Relaxed structures from a DFT study of one NO molecule in organosilicate glass (SiCOH) with CH2 as a quarter of its bridges (modelled as Si32C16O48H32)

They can include metastable forms, forms that only their symmetry keeps from distorting, and reference structures, such as a clean host or a free molecule. Many lattices were held, and may come from another functional. Learned potentials proposed many of the starting structures, and made any amorphous part.

A cell of the film with one added NO (16 C, 32 H, 1 N, 49 O and 32 Si atoms, net moment 1 μB), relaxed in r2SCAN+rVV10:
130
Lattice="12.0024 0.1335 0.069 0.1336 11.9619 -0.0575 0.0689 -0.0571 11.9627" pbc="T T T"
H 1.135 5.511 0.09
Si 3.203 9.638 0.08
H 7.194 0.178 0.154
C 4.735 8.622 0.34
H 4.365 7.582 0.387
O 10.414 9.991 0.439
O 5.242 2.77 0.624
C 8.26 11.793 0.556
H 8.786 0.708 0.701
O 7.122 7.534 1.449
O 6.345 5.015 1.462
Si 10.424 6.489 1.52
O 2.375 9.822 1.477
H 9.097 4.46 1.702
Si 5.947 8.655 1.738
Si 5.697 3.597 1.917
O 11.888 5.984 2.026
Si 10.456 9.571 1.994
O 10.236 7.98 2.132
O 6.652 10.082 2.053
C 9.079 5.44 2.194
Si 7.357 6.084 2.17
Si 7.911 11.11 2.229
O 11.896 10.003 2.57
O 6.808 2.733 2.7
Si 1.419 9.374 2.713
O 2.311 5.339 2.797
O 9.239 10.317 2.768
O 4.439 3.832 2.888
O 1.412 7.776 2.953
Si 0.977 6.218 3.108
O 5.169 8.173 3.098
H 9.293 5.272 3.259
O 7.428 0.268 3.4
O 6.874 6.267 3.732
H 4.177 11.807 3.689
Si 3.479 4.768 3.782
O 0.65 1.058 3.855
Si 7.17 1.78 3.959
O 1.927 10.119 4.045
H 9.2 3.086 4.07
Si 5.543 7.057 4.222
H 5.27 10.524 4.165
O 4.322 6.022 4.397
N 11.717 0.805 4.501
H 11.445 5.142 4.551
C 4.518 11.218 4.555
C 0.253 5.703 4.75
C 8.619 2.521 4.811
H 2.258 2.938 4.773
O 5.886 1.659 4.958
H 9.271 1.69 5.121
C 2.7 3.864 5.166
Si 3.05 10.289 5.186
H 11.781 6.69 5.322
O 5.848 7.773 5.645
O 3.45 8.811 5.733
Si 5.159 0.463 5.772
H 3.447 3.563 5.912
Si 1.35 4.834 5.984
H 9.631 5.631 6.008
H 7.896 5.889 6.162
Si 8.489 3.474 6.441
O 2.377 11.118 6.419
C 8.741 5.316 6.568
O 3.993 1.122 6.712
Si 4.695 8.319 6.65
O 6.376 11.736 6.734
O 0.499 3.809 6.941
O 1.961 5.998 6.931
H 11.052 0.291 7.008
H 6.099 3.6 7.143
O 9.788 2.883 7.252
H 9.499 11.871 7.29
Si 2.704 0.404 7.401
O 1.466 1.417 7.431
H 6.768 1.981 7.379
C 6.992 3.049 7.468
O 4.226 7.127 7.614
O 5.181 9.554 7.556
C 10.319 0.198 7.82
Si 6.31 10.649 7.949
O 7.739 9.92 8.033
Si 0.863 2.75 8.115
Si 2.735 6.755 8.112
H 11.329 6.239 8.228
Si 8.944 5.861 8.366
O 8.395 7.397 8.419
H 1.196 10.573 8.438
Si 10.094 1.913 8.518
O 1.912 8.087 8.501
O 10.199 9.363 8.533
O 3.215 11.838 8.824
H 10.923 4.686 8.897
Si 8.677 8.906 8.895
C 10.701 5.756 8.996
Si 10.846 10.818 8.966
O 11.562 2.466 9.053
O 1.996 3.367 9.081
Si 7.397 3.405 9.235
O 7.984 4.934 9.327
C 0.602 10.383 9.338
O 2.917 5.829 9.406
C 5.926 11.401 9.593
H 6.426 0.334 9.738
C 8.748 2.223 9.795
Si 1.197 8.709 9.833
H 8.323 1.257 10.088
O 6.041 3.296 10.149
H 0.905 11.136 10.075
Si 4.22 11.912 10.102
Si 2.342 4.527 10.172
H 6.31 10.703 10.346
O 10.016 11.343 10.287
O 12.071 7.802 10.417
O 4.136 1.489 10.63
Si 11.494 6.286 10.598
H 9.218 2.62 10.707
C 8.378 9.074 10.717
H 7.305 9.048 10.924
O 2.314 8.78 11.015
Si 4.781 2.894 11.072
O 3.593 3.992 11.064
C 0.845 4.986 11.126
H 8.783 8.17 11.193
O 3.648 11.013 11.34
H 5.354 8.598 11.351
H 0.347 4.059 11.451
Si 9.271 10.523 11.47
O 10.435 6.382 11.861

A cell of the film with one added NO (16 C, 32 H, 1 N, 49 O and 32 Si atoms, net moment 1 μB), relaxed in r2SCAN+rVV10:
130
Lattice="12.0024 0.1335 0.069 0.1336 11.9619 -0.0575 0.0689 -0.0571 11.9627" pbc="T T T"
H 1.134 5.495 0.085
Si 3.207 9.639 0.075
H 7.187 0.172 0.155
C 4.742 8.629 0.339
H 4.373 7.588 0.385
O 10.409 9.986 0.434
O 5.241 2.778 0.62
C 8.256 11.793 0.555
H 8.779 0.71 0.693
O 7.128 7.539 1.449
O 6.352 5.019 1.46
Si 10.429 6.489 1.515
O 2.374 9.822 1.469
H 9.101 4.462 1.704
Si 5.952 8.658 1.738
Si 5.7 3.602 1.914
O 11.894 5.98 2.015
Si 10.459 9.571 1.99
O 10.248 7.98 2.132
O 6.657 10.084 2.058
C 9.084 5.444 2.193
Si 7.362 6.088 2.169
Si 7.915 11.113 2.231
O 11.898 10.015 2.561
O 6.808 2.731 2.693
Si 1.419 9.376 2.707
O 2.319 5.349 2.794
O 9.244 10.32 2.766
O 4.444 3.84 2.887
O 1.403 7.779 2.946
Si 0.978 6.218 3.1
O 5.172 8.175 3.096
H 9.299 5.278 3.258
O 7.435 0.272 3.401
O 6.879 6.272 3.731
H 4.175 11.815 3.684
Si 3.484 4.776 3.781
Si 7.172 1.784 3.956
O 1.932 10.119 4.036
H 9.192 3.104 4.06
Si 5.549 7.061 4.222
H 5.268 10.53 4.157
N 0.502 1.151 4.273
O 4.328 6.027 4.399
H 11.452 5.127 4.533
C 4.517 11.225 4.549
O 11.644 0.559 4.639
C 0.251 5.697 4.738
C 8.621 2.531 4.802
H 2.273 2.943 4.766
O 5.888 1.662 4.955
H 9.283 1.703 5.098
C 2.706 3.871 5.163
Si 3.05 10.294 5.179
H 11.768 6.678 5.31
O 5.854 7.779 5.643
O 3.455 8.814 5.722
Si 5.159 0.466 5.766
H 3.453 3.574 5.911
Si 1.348 4.835 5.974
H 9.635 5.63 6.006
H 7.901 5.886 6.16
Si 8.493 3.473 6.436
O 2.382 11.112 6.422
C 8.745 5.314 6.567
Si 4.695 8.322 6.644
O 3.993 1.124 6.71
O 6.375 11.735 6.727
O 0.498 3.807 6.932
O 1.952 6.002 6.922
H 11.079 0.278 7.025
H 6.104 3.6 7.139
O 9.791 2.875 7.244
H 9.518 11.867 7.275
Si 2.704 0.405 7.395
O 1.46 1.416 7.414
H 6.772 1.981 7.375
C 6.996 3.049 7.464
O 4.221 7.127 7.603
O 5.178 9.554 7.556
C 10.329 0.194 7.821
Si 6.308 10.65 7.943
O 7.738 9.921 8.03
Si 0.865 2.75 8.106
Si 2.73 6.757 8.102
H 11.329 6.248 8.224
Si 8.946 5.862 8.363
O 8.393 7.396 8.417
H 1.198 10.579 8.449
Si 10.098 1.911 8.515
O 1.909 8.09 8.493
O 10.197 9.361 8.536
O 3.207 11.851 8.824
H 10.929 4.691 8.887
Si 8.674 8.906 8.892
O 11.565 2.466 9.048
C 10.703 5.76 8.991
Si 10.847 10.814 8.971
O 2.001 3.363 9.07
Si 7.4 3.405 9.231
O 7.989 4.933 9.325
C 0.601 10.381 9.346
O 2.911 5.829 9.395
C 5.922 11.405 9.585
H 6.421 0.339 9.729
C 8.75 2.22 9.79
Si 1.202 8.707 9.831
H 8.324 1.254 10.08
O 6.044 3.296 10.144
H 0.901 11.131 10.088
Si 4.217 11.916 10.098
Si 2.342 4.525 10.161
H 6.307 10.71 10.34
O 10.013 11.342 10.287
O 12.079 7.798 10.419
O 4.138 1.492 10.631
Si 11.496 6.284 10.595
H 9.22 2.615 10.704
C 8.371 9.075 10.714
H 7.298 9.051 10.918
O 2.326 8.776 11.006
Si 4.783 2.898 11.067
O 3.596 3.996 11.053
C 0.844 4.978 11.117
H 8.773 8.169 11.192
O 3.647 11.015 11.335
H 0.345 4.049 11.435
H 5.361 8.604 11.35
Si 9.266 10.521 11.469
O 10.436 6.383 11.857

A cell of the film with one added NO (16 C, 32 H, 1 N, 49 O and 32 Si atoms, net moment 1 μB), relaxed in r2SCAN+rVV10:
130
Lattice="12.0024 0.1335 0.069 0.1336 11.9619 -0.0575 0.0689 -0.0571 11.9627" pbc="T T T"
Si 3.326 9.766 0.07
H 5.679 10.032 0.066
H 0.933 4.947 0.185
C 5.07 9.178 0.389
H 7.128 11.942 0.362
O 5.106 2.737 0.512
O 4.241 6.278 0.475
N 3.104 6.542 0.493
O 10.339 9.955 0.463
C 8.124 11.662 0.726
H 8.58 0.63 0.794
O 2.419 9.783 1.413
O 6.467 4.774 1.509
Si 10.419 6.496 1.515
O 7.039 7.402 1.469
H 9.188 4.425 1.832
Si 5.643 3.419 1.853
Si 6.004 8.62 1.885
O 11.91 6.014 1.962
Si 10.509 9.548 2.011
C 9.114 5.439 2.242
Si 7.349 5.963 2.189
O 10.223 7.969 2.163
O 6.582 2.311 2.542
O 6.842 9.88 2.495
O 11.989 9.94 2.48
Si 8.003 11.028 2.466
O 2.281 5.238 2.746
Si 1.501 9.324 2.665
O 4.416 3.742 2.845
O 1.509 7.732 2.935
O 9.421 10.352 2.896
Si 0.999 6.197 3.053
O 5.092 8.036 3.11
H 9.356 5.37 3.312
O 7.599 0.21 3.643
Si 3.431 4.646 3.742
O 6.82 6.136 3.74
H 4.321 11.653 3.707
Si 7.106 1.732 3.966
H 8.04 3.867 4.038
O 2.003 10.094 3.981
Si 5.481 6.912 4.228
H 9.341 2.716 4.273
H 5.359 10.393 4.342
O 4.257 5.886 4.392
H 11.431 5.157 4.466
C 8.321 2.967 4.597
C 4.584 11.112 4.629
C 0.241 5.71 4.679
H 2.128 2.868 4.763
O 5.854 1.61 5.002
C 2.62 3.781 5.128
H 11.773 6.705 5.239
Si 3.06 10.222 5.185
O 5.777 7.592 5.665
O 3.403 8.725 5.726
Si 5.156 0.41 5.832
H 3.356 3.464 5.879
Si 1.297 4.821 5.923
H 8.296 5.914 6.128
H 9.983 5.406 6.169
Si 8.446 3.482 6.389
O 2.344 11.049 6.393
C 9.007 5.248 6.642
Si 4.648 8.227 6.642
O 3.942 1.067 6.715
O 0.389 3.784 6.819
O 6.391 11.759 6.826
O 1.902 5.977 6.891
O 9.588 2.462 6.976
H 11.414 12.022 7.12
H 6.188 4.1 7.197
O 1.373 1.366 7.338
H 6.424 2.348 7.291
H 9.723 11.564 7.262
Si 2.625 0.359 7.358
C 6.917 3.313 7.436
O 5.236 9.494 7.421
O 4.123 7.128 7.689
C 10.582 11.953 7.832
Si 6.329 10.57 7.937
Si 0.739 2.708 7.985
Si 2.606 6.746 8.113
O 7.779 9.87 8.065
Si 10 1.734 8.372
Si 9.107 5.851 8.419
H 11.295 6.809 8.361
O 8.4 7.33 8.46
O 1.777 8.082 8.518
H 11.339 5.084 8.607
O 10.225 9.249 8.742
O 3.1 11.815 8.801
O 11.395 2.481 8.877
O 1.872 3.325 8.948
C 10.875 6.003 8.986
Si 8.663 8.836 8.974
Si 7.436 3.443 9.204
Si 10.845 10.72 9.177
O 8.256 4.85 9.403
O 2.703 5.8 9.402
H 1.261 10.958 9.35
H 8.017 1.097 9.616
C 8.603 2.027 9.598
C 5.768 11.053 9.616
C 0.524 10.315 9.841
Si 1.317 8.655 9.985
Si 4.175 11.892 10.025
Si 2.216 4.422 10.102
H 5.729 10.057 10.072
H 6.567 11.591 10.143
O 6.109 3.473 10.168
O 4.365 1.485 10.32
O 9.838 11.305 10.356
H 9.019 2.129 10.609
Si 11.576 6.254 10.693
O 0.374 7.548 10.7
C 8.287 8.992 10.782
Si 4.804 2.907 10.926
O 3.526 3.883 10.883
O 2.679 8.783 10.902
H 0.448 10.697 10.871
H 7.212 8.943 10.95
H 0.113 3.786 11.101
C 0.709 4.711 11.109
H 8.698 8.092 11.262
O 3.519 11.213 11.366
H 5.312 8.339 11.599
Si 9.137 10.456 11.555
O 10.413 6.389 11.858
